Relaxed structures: Fd-3m MgAl2O4(111) on C2/m NiPS3(001)

2 cells of MgAl2O4(111) on 1 of NiPS3(001), with [1-10] along [100]; the film is strained by +1.8% and +1.7% in the plane and −0.7% along its normal. The learned potential PET-MAD placed the film on the substrate, for up to three pairs of terminations. DFT then relaxed up to 6 Å on each side of the interface, with the rest of the substrate held and the rest of the film rigid, and the same atoms of each slab alone.

The interface (32 Al, 16 Mg, 16 Ni, 64 O, 16 P and 48 S atoms), relaxed in r2SCAN+rVV10:
192
Lattice="5.8008 0 0 0 10.0412 0 0 0 56" pbc="T T F"
S 2.509 0.794 6.877
S 5.338 2.51 6.869
S 2.509 4.227 6.877
S 5.409 5.814 6.877
S 2.437 7.531 6.869
S 5.409 9.248 6.877
P 1.52 2.51 7.319
P 4.42 7.531 7.319
Ni 4.413 0.839 8.399
Ni 4.413 4.181 8.399
Ni 1.512 5.86 8.399
Ni 1.512 9.202 8.399
P 1.505 2.51 9.478
P 4.405 7.531 9.478
S 0.516 0.794 9.921
S 3.488 2.51 9.929
S 0.516 4.227 9.921
S 3.416 5.814 9.921
S 0.587 7.531 9.929
S 3.416 9.248 9.921
S 4.422 0.794 13.206
S 1.45 2.51 13.198
S 4.422 4.227 13.206
S 1.521 5.814 13.206
S 4.35 7.531 13.198
S 1.521 9.248 13.206
P 3.433 2.51 13.649
P 0.532 7.531 13.649
Ni 0.525 0.839 14.728
Ni 0.525 4.181 14.728
Ni 3.425 5.86 14.728
Ni 3.425 9.202 14.728
P 3.418 2.51 15.808
P 0.517 7.531 15.808
S 2.429 0.794 16.25
S 5.401 2.51 16.258
S 2.429 4.227 16.25
S 5.329 5.814 16.25
S 2.5 7.531 16.258
S 5.329 9.248 16.25
S 0.534 0.794 19.536
S 3.363 2.51 19.528
S 0.534 4.227 19.536
S 3.434 5.814 19.536
S 0.462 7.531 19.528
S 3.434 9.248 19.536
P 5.345 2.51 19.978
P 2.445 7.531 19.978
Ni 2.438 0.839 21.058
Ni 2.438 4.181 21.058
Ni 5.338 5.86 21.058
Ni 5.338 9.202 21.058
P 5.331 2.51 22.137
P 2.43 7.531 22.137
S 4.342 0.794 22.58
S 1.513 2.51 22.588
S 4.342 4.227 22.58
S 1.441 5.814 22.58
S 4.413 7.531 22.588
S 1.441 9.248 22.58
S 2.452 0.785 25.898
S 5.262 2.505 25.909
S 2.42 4.222 25.867
S 5.35 5.824 25.893
S 2.383 7.553 25.867
S 5.362 9.255 25.901
P 1.449 2.502 26.326
P 4.361 7.543 26.349
Ni 4.373 0.806 27.421
Ni 4.301 4.231 27.37
Ni 1.481 5.894 27.368
Ni 1.468 9.213 27.418
P 1.461 2.416 28.506
P 4.303 7.556 28.523
S 3.456 2.514 28.914
S 0.481 4.218 28.869
S 3.346 5.818 28.95
S 0.524 7.532 28.911
S 0.451 0.763 29.022
S 3.346 9.269 28.995
Al 0.621 4.345 31.199
Mg 3.539 2.596 31.626
Mg 0.651 7.738 31.574
O 1.955 3.591 31.982
O 5.111 3.592 32.02
O 0.638 5.862 32.009
O 3.542 0.872 32.232
O 0.644 1.018 32.239
O 4.905 8.549 32.192
O 2.187 8.553 32.207
O 3.544 5.991 32.259
Al 2.109 0.125 33.123
Al 4.982 0.121 33.112
Al 3.549 7.715 33.119
Al 2.162 5.23 33.24
Al 4.919 5.225 33.247
Al 0.638 2.555 33.257
O 0.646 4.337 34.068
O 3.55 9.335 34.177
O 1.925 1.764 34.32
O 5.161 1.762 34.325
O 3.539 4.477 34.297
O 2.24 6.723 34.331
O 4.846 6.722 34.332
O 0.645 9.573 34.307
Mg 3.542 2.618 34.946
Mg 0.642 7.724 34.914
Al 0.642 0.969 35.52
Al 3.542 6.03 35.546
Mg 0.643 4.332 36.083
Mg 3.543 9.356 36.101
O 1.929 0.244 36.746
O 5.157 0.24 36.747
O 0.645 2.473 36.747
O 2.256 5.261 36.747
O 4.829 5.264 36.746
O 3.546 7.494 36.747
O 3.545 2.659 36.862
O 0.644 7.679 36.862
Al 2.094 1.823 37.838
Al 4.994 1.823 37.837
Al 3.544 4.333 37.838
Al 2.094 6.843 37.837
Al 4.994 6.843 37.838
Al 0.643 9.353 37.838
O 0.642 0.987 38.813
O 3.543 6.007 38.813
O 3.542 1.172 38.927
O 2.259 3.401 38.929
O 4.831 3.405 38.928
O 0.642 6.193 38.927
O 1.931 8.426 38.928
O 5.159 8.421 38.929
Mg 0.645 4.332 39.546
Mg 3.546 9.353 39.546
Al 3.545 2.659 40.149
Al 0.644 7.68 40.149
Mg 0.642 0.987 40.751
Mg 3.543 6.008 40.751
O 2.256 1.914 41.37
O 4.829 1.917 41.369
O 3.546 4.147 41.37
O 1.929 6.938 41.369
O 5.157 6.935 41.37
O 0.645 9.167 41.37
O 0.644 4.332 41.485
O 3.545 9.353 41.485
Al 3.544 0.986 42.461
Al 2.094 3.496 42.46
Al 4.994 3.496 42.461
Al 0.643 6.006 42.461
Al 2.094 8.517 42.461
Al 4.994 8.517 42.46
O 3.543 2.66 43.436
O 0.642 7.681 43.436
O 2.259 0.054 43.552
O 4.831 0.059 43.551
O 0.642 2.846 43.55
O 1.931 5.079 43.551
O 5.159 5.074 43.552
O 3.542 7.866 43.55
Mg 0.646 0.983 44.206
Mg 3.546 6.007 44.251
Al 0.644 4.302 44.76
Al 3.544 9.369 44.783
Mg 3.546 2.606 45.405
Mg 0.644 7.732 45.354
O 1.958 3.644 45.944
O 5.131 3.644 45.945
O 3.543 0.756 45.963
O 0.645 5.882 46.022
O 2.265 8.556 45.954
O 4.823 8.556 45.953
O 0.644 1.022 46.108
O 3.546 6.01 46.3
Al 3.544 7.825 47.035
Al 2.009 5.094 47.066
Al 5.083 5.096 47.066
Al 2.085 0.205 47.19
Al 5.003 0.205 47.189
Al 0.644 2.599 47.223
O 0.645 4.336 48.035
O 3.544 9.335 48.04
O 0.643 9.485 48.025
O 2.016 1.801 48.071
O 5.07 1.802 48.068
O 3.543 4.45 48.366
O 2.2 6.744 48.389
O 4.895 6.741 48.389
Mg 0.646 7.787 48.616
Mg 3.544 2.555 48.719
Al 3.547 5.992 49.108

The strained slab of Fd-3m MgAl2O4(111) alone (32 Al, 16 Mg and 64 O atoms), relaxed in r2SCAN+rVV10:
112
Lattice="5.8008 0 0 0 10.0412 0 0 0 32" pbc="T T F"
Al 0.644 4.358 7.122
Mg 0.645 7.808 7.449
Mg 3.544 2.535 7.49
O 2.02 3.606 7.706
O 5.063 3.614 7.697
O 0.647 5.914 7.771
O 3.546 0.859 8.12
O 0.645 1.024 8.088
O 3.544 6.017 8.096
O 2.178 8.553 8.07
O 4.914 8.552 8.069
Al 3.546 7.755 8.929
Al 2.109 0.102 8.964
Al 4.983 0.103 8.964
Al 0.648 2.491 9.137
Al 2.194 5.262 9.084
Al 4.892 5.261 9.084
O 0.642 4.321 9.8
O 3.546 9.323 10.045
O 3.543 4.454 10.108
O 1.93 1.779 10.193
O 5.163 1.78 10.193
O 2.231 6.703 10.198
O 4.858 6.702 10.196
O 0.645 9.592 10.174
Mg 3.546 2.608 10.804
Mg 0.644 7.743 10.758
Al 0.645 0.964 11.383
Al 3.545 6.046 11.403
Mg 0.644 4.333 11.913
Mg 3.544 9.359 11.958
O 1.931 0.246 12.598
O 5.159 0.242 12.599
O 0.647 2.475 12.599
O 2.258 5.263 12.599
O 4.831 5.266 12.598
O 3.547 7.496 12.599
O 3.546 2.66 12.714
O 0.646 7.681 12.714
Al 2.095 1.825 13.69
Al 4.996 1.825 13.689
Al 3.545 4.334 13.69
Al 2.096 6.845 13.689
Al 4.996 6.845 13.69
Al 0.645 9.355 13.69
O 0.644 0.988 14.665
O 3.545 6.009 14.665
O 3.544 1.174 14.779
O 2.261 3.403 14.781
O 4.833 3.407 14.78
O 0.643 6.194 14.779
O 1.933 8.428 14.78
O 5.161 8.423 14.781
Mg 0.647 4.334 15.399
Mg 3.548 9.355 15.399
Al 3.546 2.661 16.001
Al 0.646 7.682 16.001
Mg 0.644 0.989 16.604
Mg 3.544 6.009 16.604
O 2.258 1.916 17.222
O 4.831 1.919 17.221
O 3.547 4.149 17.222
O 1.931 6.94 17.221
O 5.159 6.936 17.222
O 0.647 9.169 17.222
O 0.646 4.334 17.337
O 3.546 9.354 17.337
Al 3.545 0.987 18.313
Al 2.096 3.498 18.312
Al 4.996 3.498 18.313
Al 0.645 6.008 18.313
Al 2.095 8.519 18.313
Al 4.996 8.519 18.312
O 3.545 2.662 19.288
O 0.644 7.683 19.288
O 2.261 0.056 19.404
O 4.833 0.06 19.403
O 0.643 2.847 19.402
O 1.933 5.081 19.403
O 5.161 5.076 19.404
O 3.544 7.868 19.402
Mg 0.648 0.984 20.058
Mg 3.548 6.009 20.103
Al 0.646 4.304 20.612
Al 3.546 9.371 20.636
Mg 0.646 7.734 21.207
Mg 3.548 2.608 21.257
O 3.545 0.758 21.816
O 1.96 3.645 21.796
O 5.133 3.646 21.797
O 2.267 8.557 21.806
O 4.825 8.558 21.805
O 0.647 5.884 21.875
O 0.646 1.024 21.96
O 3.547 6.012 22.152
Al 2.011 5.096 22.918
Al 5.084 5.097 22.918
Al 3.546 7.827 22.887
Al 2.087 0.207 23.043
Al 5.005 0.207 23.041
Al 0.645 2.601 23.075
O 2.018 1.803 23.924
O 5.072 1.804 23.92
O 0.646 4.338 23.887
O 3.546 9.337 23.892
O 0.644 9.486 23.877
O 3.545 4.451 24.218
O 2.202 6.745 24.241
O 4.897 6.743 24.241
Mg 0.647 7.789 24.469
Mg 3.546 2.557 24.572
Al 3.549 5.993 24.96
